Relaxed crystal structures

LaCuZnP2 (P3m1), relaxed in PBE:
{"group": "P3m1", "cell": {"a": 4.075, "c": 6.786}, "sites": [["La", "1a", 0, 0, 0], ["Cu", "1b", "1/3", "2/3", 0.3467], ["Zn", "1c", "2/3", "1/3", 0.6101], ["P", "1b", "1/3", "2/3", 0.7176], ["P", "1c", "2/3", "1/3", 0.254]]}

LaCuZnSbP (P3m1), relaxed in PBE:
{"group": "P3m1", "cell": {"a": 4.284, "c": 7.129}, "sites": [["La", "1a", 0, 0, 0], ["Cu", "1b", "1/3", "2/3", 0.304], ["Zn", "1c", "2/3", "1/3", 0.5659], ["Sb", "1b", "1/3", "2/3", 0.6993], ["P", "1c", "2/3", "1/3", 0.2272]]}

LiZrCuP2 (P3m1), relaxed in PBE:
{"group": "P3m1", "cell": {"a": 3.837, "c": 6.241}, "sites": [["Zr", "1a", 0, 0, 0], ["Cu", "1b", "1/3", "2/3", 0.3581], ["Li", "1c", "2/3", "1/3", 0.6231], ["P", "1b", "1/3", "2/3", 0.7523], ["P", "1c", "2/3", "1/3", 0.2389]]}

ScCuCdP2 (P3m1), relaxed in r2SCAN:
{"group": "P3m1", "cell": {"a": 3.942, "c": 6.902}, "sites": [["Sc", "1a", 0, 0, 0], ["Cu", "1b", "1/3", "2/3", 0.2556], ["Cd", "1c", "2/3", "1/3", 0.6049], ["P", "1b", "1/3", "2/3", 0.7933], ["P", "1c", "2/3", "1/3", 0.2356]]}

CaZnGaSiP (P3m1), relaxed in r2SCAN:
{"group": "P3m1", "cell": {"a": 4.058, "c": 7.017}, "sites": [["Ca", "1a", 0, 0, 0], ["Zn", "1b", "1/3", "2/3", 0.3529], ["Ga", "1c", "2/3", "1/3", 0.6242], ["Si", "1b", "1/3", "2/3", 0.7184], ["P", "1c", "2/3", "1/3", 0.2492]]}

LaCuZnAsP (P3m1), relaxed in r2SCAN:
{"group": "P3m1", "cell": {"a": 4.119, "c": 6.892}, "sites": [["La", "1a", 0, 0, 0], ["Cu", "1b", "1/3", "2/3", 0.3315], ["Zn", "1c", "2/3", "1/3", 0.5964], ["As", "1b", "1/3", "2/3", 0.7135], ["P", "1c", "2/3", "1/3", 0.2495]]}

ScAgZnAsP (P3m1), relaxed in PBE:
{"group": "P3m1", "cell": {"a": 4.059, "c": 6.649}, "sites": [["Sc", "1a", 0, 0, 0], ["Ag", "1b", "1/3", "2/3", 0.34], ["Zn", "1c", "2/3", "1/3", 0.5935], ["As", "1b", "1/3", "2/3", 0.7467], ["P", "1c", "2/3", "1/3", 0.1926]]}

ScMgCuAsP (P3m1), relaxed in r2SCAN:
{"group": "P3m1", "cell": {"a": 4.007, "c": 6.504}, "sites": [["Sc", "1a", 0, 0, 0], ["Cu", "1b", "1/3", "2/3", 0.3567], ["Mg", "1c", "2/3", "1/3", 0.613], ["P", "1b", "1/3", "2/3", 0.7541], ["As", "1c", "2/3", "1/3", 0.2196]]}

LaAuZnAsP (P3m1), relaxed in PBE:
{"group": "P3m1", "cell": {"a": 4.274, "c": 6.964}, "sites": [["La", "1a", 0, 0, 0], ["Au", "1b", "1/3", "2/3", 0.3144], ["Zn", "1c", "2/3", "1/3", 0.6061], ["As", "1b", "1/3", "2/3", 0.7285], ["P", "1c", "2/3", "1/3", 0.2483]]}

YAgZnAsP (P3m1), relaxed in r2SCAN:
{"group": "P3m1", "cell": {"a": 4.148, "c": 6.769}, "sites": [["Y", "1a", 0, 0, 0], ["Ag", "1b", "1/3", "2/3", 0.3398], ["Zn", "1c", "2/3", "1/3", 0.5943], ["As", "1b", "1/3", "2/3", 0.7372], ["P", "1c", "2/3", "1/3", 0.2191]]}

LaAgZnAsP (P3m1), relaxed in r2SCAN:
{"group": "P3m1", "cell": {"a": 4.263, "c": 6.949}, "sites": [["La", "1a", 0, 0, 0], ["Ag", "1b", "1/3", "2/3", 0.3384], ["Zn", "1c", "2/3", "1/3", 0.5973], ["As", "1b", "1/3", "2/3", 0.7284], ["P", "1c", "2/3", "1/3", 0.2381]]}
